Relaxed point defects in SiFe5N6 (C2)

Each is one defect in a periodic cell, named by the atoms that it adds and removes. Nearby atoms may have rearranged, and its site needn't be the most stable one. Unless it was free, the lattice is the bulk crystal's, which may come from another functional.

Cu in place of one Fe atom (CuFe29N36Si6, net moment 21 μB), relaxed in r2SCAN:
72
Lattice="6.8616 -2.1883 -5.995 2.9232 6.6272 5.9522 7.7786 -4.3859 5.9256" pbc="T T T"
Fe 5.853 -2.178 -3.008
N 7.386 1.127 -2.501
Fe 8.785 -2.206 -2.045
Fe 3.939 0.005 -2.021
Fe 8.802 2.203 -2.041
N 10.208 -3.358 -1.418
N 5.327 -1.179 -1.378
Fe 11.732 -2.167 -1.016
Fe 6.84 0.021 -0.965
N 8.393 -0.995 -0.486
Si 4.861 -2.185 -0.013
Si 9.743 0.018 -0.026
Si 9.763 4.429 -0.032
N 11.104 -0.976 0.433
N 6.252 1.255 0.379
Fe 12.661 -4.393 0.926
Fe 12.676 0.014 0.916
Fe 7.79 -2.214 0.958
Fe 2.904 -0.004 0.982
Fe 7.79 2.202 0.956
N 14.159 -5.561 1.294
N 9.293 -3.379 1.269
N 4.36 -1.191 1.321
N 9.287 1.043 1.317
Fe 10.76 2.225 1.904
Fe 10.712 -2.235 2.016
Cu 5.86 0.022 1.969
Fe 1.008 2.195 1.958
Fe 5.83 4.384 1.994
N 12.248 -3.268 2.415
N 12.244 1.13 2.399
N 7.347 3.3 2.441
N 7.425 -1.135 2.468
N 2.457 1.109 2.475
Fe 3.897 -2.118 2.92
Fe 13.713 -2.078 2.927
Fe 8.737 0.03 2.933
Fe 8.822 -4.278 2.951
Fe 3.956 2.294 2.998
N 10.308 -0.995 3.462
N 5.372 1.159 3.54
N 10.291 3.343 3.452
Fe 6.836 -2.2 3.942
Fe 11.728 0.043 3.904
Fe 6.815 2.195 3.931
N 13.09 -1.147 4.548
N 8.206 -3.388 4.593
N 8.236 1.045 4.562
N 3.322 3.221 4.619
Fe 14.653 0 4.843
Fe 9.764 -2.231 4.856
Fe 4.894 4.365 4.887
Fe 9.755 2.232 4.973
N 16.189 -0.965 5.441
N 11.301 -3.188 5.458
N 6.42 -0.986 5.485
N 11.314 1.238 5.453
N 6.437 3.421 5.479
Si 12.649 -2.168 5.893
Si 7.783 0.023 5.909
Si 12.686 2.237 5.884
N 14.033 1.229 6.345
N 9.147 -0.974 6.354
N 9.138 3.441 6.401
N 4.271 5.621 6.387
Fe 10.696 0.026 6.902
N 12.176 -1.157 7.231
N 7.312 1.039 7.246
Fe 8.753 2.175 7.978
N 10.276 1.135 8.401
N 13.218 1.203 9.4
N 8.318 3.417 9.423

Cu in place of one Si atom (CuFe30N36Si5, net moment 27 μB), relaxed in r2SCAN:
72
Lattice="6.8616 -2.1883 -5.995 2.9232 6.6272 5.9522 7.7786 -4.3859 5.9256" pbc="T T T"
Fe 5.867 -2.175 -3.006
N 7.371 1.135 -2.483
Fe 8.793 -2.217 -2.035
Fe 3.903 -0.013 -2.005
Fe 8.78 2.203 -2.02
N 10.19 -3.38 -1.387
N 5.325 -1.173 -1.379
Fe 6.846 0.013 -0.977
N 8.409 -0.976 -0.49
N 8.265 3.301 -0.54
Si 9.768 0.045 -0.055
Si 9.756 -4.383 -0.034
Si 4.88 -2.188 -0.028
N 11.13 -0.96 0.38
N 6.213 1.212 0.449
Fe 12.681 -4.367 0.948
Fe 12.685 0.025 0.93
Fe 7.793 2.202 0.926
Fe 7.803 -2.181 0.956
Fe 2.921 -0.022 0.994
N 9.284 -3.359 1.307
N 4.423 -1.186 1.314
N 9.309 1.056 1.295
N 14.073 -5.409 1.475
Fe 10.741 -2.159 1.902
Fe 10.807 2.221 1.921
Fe 5.883 4.407 1.947
Fe 5.824 -0.021 2.024
N 12.185 -3.275 2.444
N 7.36 -1.08 2.425
N 12.27 1.123 2.43
N 7.358 3.305 2.426
N 2.442 1.08 2.491
Fe 8.764 -4.375 2.932
Fe 13.645 -2.139 2.926
Fe 8.788 0.073 2.921
Fe 3.951 -2.118 2.982
Fe 3.876 2.246 2.965
N 10.3 -1.025 3.436
N 5.414 1.198 3.489
N 10.302 3.346 3.454
N 5.421 5.538 3.476
Fe 6.825 -2.201 3.924
Fe 11.715 0.023 3.913
Fe 6.849 2.223 3.927
N 8.275 -3.217 4.35
N 13.099 -1.153 4.547
N 8.241 1.043 4.562
N 3.356 3.243 4.589
Fe 9.749 -2.176 4.932
Fe 4.89 -0.04 4.897
Fe 14.667 0.014 4.934
Fe 9.779 2.215 4.949
Fe 4.904 4.412 4.992
N 11.29 -3.183 5.452
N 6.436 -0.983 5.483
N 11.324 1.229 5.476
N 6.464 3.408 5.48
Cu 7.786 -4.341 5.923
Si 12.644 -2.17 5.9
Si 7.777 0.036 5.919
N 9.142 -0.952 6.374
N 14.039 1.253 6.376
N 9.172 3.45 6.379
N 4.467 5.531 6.465
Fe 10.699 0.021 6.909
N 12.183 -1.153 7.257
N 7.309 1.038 7.28
Fe 8.749 -2.19 7.895
Fe 8.779 2.213 7.899
N 10.244 1.103 8.399
N 8.339 3.335 9.42

Cu in place of one N atom (CuFe30N35Si6, net moment 24 μB), relaxed in r2SCAN:
72
Lattice="6.8616 -2.1883 -5.995 2.9232 6.6272 5.9522 7.7786 -4.3859 5.9256" pbc="T T T"
Fe 5.958 -2.09 -3
N 7.404 1.216 -2.435
Fe 3.979 -0.019 -2.048
Fe 8.648 -2.384 -1.704
N 5.331 -1.21 -1.369
N 10.182 -3.413 -1.344
Fe 6.878 -0.046 -1.075
N 8.39 -0.986 -0.405
Si 9.763 0.013 -0.004
Si 4.902 2.204 -0.035
N 11.114 -0.991 0.419
N 6.24 1.197 0.429
Fe 2.991 -0.199 0.627
Fe 12.631 -4.376 0.907
Fe 12.664 0.023 0.931
Fe 7.798 2.204 0.939
Fe 7.79 -2.246 1.01
N 14.126 -5.553 1.239
N 9.289 -3.401 1.308
N 4.438 -1.205 1.294
N 9.298 1.052 1.325
Fe 15.265 -4.143 1.871
Fe 10.799 2.224 1.908
Fe 10.718 -2.223 1.99
Fe 5.802 -0.001 2.006
Fe 5.902 4.382 2.019
N 12.228 -3.262 2.4
N 7.328 -1.088 2.446
N 12.261 1.143 2.422
N 7.423 3.344 2.422
Cu 2.52 1.13 2.509
Fe 13.714 -2.073 2.887
Fe 8.769 0.056 2.932
Fe 8.806 -4.297 2.969
Fe 3.917 -2.064 2.985
Fe 4.224 2.638 3.074
N 10.293 -0.995 3.46
N 5.416 1.229 3.479
N 10.269 3.289 3.451
Fe 6.809 -2.193 3.936
Fe 11.733 0.026 3.911
Fe 6.859 2.256 3.909
Fe 2.018 4.397 3.943
N 13.108 -1.163 4.542
N 8.221 1.055 4.536
N 8.193 -3.368 4.581
N 3.344 3.216 4.654
Fe 9.754 -2.22 4.891
Fe 4.836 -0.006 4.883
Fe 14.645 -0.011 4.867
Fe 4.936 4.368 4.873
Fe 9.768 2.184 4.99
N 11.324 -3.168 5.415
N 16.19 -0.974 5.427
N 6.388 -0.962 5.453
N 11.309 1.183 5.488
N 6.46 3.404 5.49
Si 7.747 0.046 5.883
Si 17.532 0.046 5.869
Si 12.669 2.183 5.941
Si 7.819 4.397 5.923
N 9.109 -0.949 6.33
N 14.038 1.206 6.357
N 9.166 3.405 6.407
N 4.238 5.614 6.379
Fe 10.679 -0.029 6.943
N 12.216 -1.15 7.211
N 7.301 1.061 7.222
Fe 8.729 2.172 7.997
N 10.266 1.151 8.386
N 13.224 1.227 9.394
N 8.303 3.405 9.442
